Relaxed structures from a DFT study of the aqueous cleavage of the Sn-O bond of Sn(OH)3-OSn(OH)2CH3 (a cluster model of a tin-oxo resist) by HF; 3 further explicit waters

They can include metastable forms and fragments. Learned potentials proposed many of the starting structures.

The reactants' complex (1 C, 1 F, 15 H, 9 O and 2 Sn atoms, singlet), relaxed in B3LYP-D4 in a continuum of water:
28
pbc="F F F"
C 2.354 2.622 0.733
Sn 1.392 0.793 0.278
O 2.016 -1.102 0.148
O 1.673 0.899 -1.947
O -0.583 0.594 -0.165
Sn -1.495 -1.101 -1.257
O -2.281 -2.462 -2.539
O -0.53 -2.361 -0.02
O -0.451 -0.273 -2.783
F -2.348 0.865 1.572
O -1.112 -1.243 2.509
O -3.251 -0.462 -0.569
O 0.98 0.241 2.38
H 2.623 3.107 -0.213
H 3.243 2.382 1.331
H 1.641 3.226 1.309
H 2.482 -1.271 -0.687
H 1.744 1.802 -2.3
H -2.937 -3.023 -2.097
H 0.412 -2.083 0.058
H -0.459 -0.838 -3.573
H -1.707 -0.496 2.225
H -0.976 -1.766 1.684
H 0.879 0.455 -2.409
H -3.096 0.071 0.251
H 0.169 -0.384 2.499
H 0.843 0.997 2.976
H -1.226 0.81 0.604

The products' complex (1 C, 1 F, 15 H, 9 O and 2 Sn atoms, singlet), relaxed in B3LYP-D4 in a continuum of water:
28
pbc="F F F"
C -4.16 0.413 -0.539
Sn -2.053 0.612 -0.425
O -1.047 -0.917 -1.235
O -1.289 2.291 -1.183
O -1.232 0.531 1.434
Sn 2.374 1.048 -0.326
O 4.016 0.714 0.744
O 1.62 -0.418 -1.46
O 1.24 2.675 -0.077
F 3.399 1.865 -1.867
O 1.541 -2.363 1.544
O 1.329 0.221 1.34
O -0.829 -3.029 0.426
H -4.607 1.177 0.11
H -4.458 0.563 -1.585
H -4.42 -0.597 -0.196
H -0.084 -0.703 -1.348
H -0.388 2.453 -0.812
H 4.808 0.976 0.246
H 1.907 -0.33 -2.384
H 1.62 3.434 -0.551
H 1.553 -2.676 2.461
H -1.527 1.252 2.014
H 0.68 -2.685 1.162
H 1.445 -0.782 1.452
H -0.814 -3.834 -0.113
H -0.951 -2.282 -0.221
H 0.326 0.392 1.387

An intermediate (1 C, 1 F, 15 H, 9 O and 2 Sn atoms, singlet), relaxed in B3LYP-D4 in a continuum of water:
28
pbc="F F F"
C -3.055 -0.233 -2.033
Sn -1.419 0.441 -0.858
O -0.261 1.653 -2.04
O -1.255 1.823 0.6
O 0.224 -0.79 -0.49
Sn 1.586 -0.836 1.235
O -0.103 -1.04 2.369
O 3.086 -0.342 -0.049
O 1.262 1.351 1.323
F 2.741 -0.592 2.87
O 2.246 2.07 -1.049
O 1.899 -2.824 1.008
O -2.235 -0.804 0.932
H -3.977 0.129 -1.558
H -3.023 -1.33 -2.039
H -2.939 0.177 -3.044
H -0.34 1.431 -2.98
H -1.891 1.666 1.316
H -0.09 -0.462 3.148
H 3.484 -1.137 -0.437
H 0.291 1.582 1.212
H 2.666 1.183 -0.98
H 1.373 1.908 -1.494
H 1.686 1.777 0.518
H 1.276 -3.334 1.55
H -2.551 -1.687 0.679
H -1.461 -0.948 1.576
H 0.781 -0.832 -1.287

An intermediate (1 C, 1 F, 15 H, 9 O and 2 Sn atoms, singlet), relaxed in B3LYP-D4 in a continuum of water:
28
pbc="F F F"
C 3.019 2.17 0.488
Sn 1.369 0.937 -0.001
O 1.083 0.087 -1.824
O 0.02 2.586 -0.759
O -0.086 0.27 1.124
Sn -1.974 -0.295 0.633
O -1.223 -1.07 -1.369
O -3.834 -0.765 -0.066
O -1.602 -2.237 1.235
F -2.644 0.262 2.464
O 0.853 -3.028 0.595
O -2.242 1.594 -0.193
O 2.439 -0.968 0.537
H 2.764 3.206 0.233
H 3.878 1.816 -0.097
H 3.209 2.06 1.564
H 0.979 0.756 -2.52
H 0.135 3.437 -0.304
H -1.862 -0.905 -2.081
H -4.041 -1.686 0.156
H -1.723 -2.321 2.193
H -0.077 -2.734 0.837
H -0.348 -0.66 -1.663
H -0.952 2.274 -0.58
H -2.956 1.616 -0.847
H 1.833 -1.786 0.536
H 0.772 -3.429 -0.284
H 3.213 -1.188 -0.007
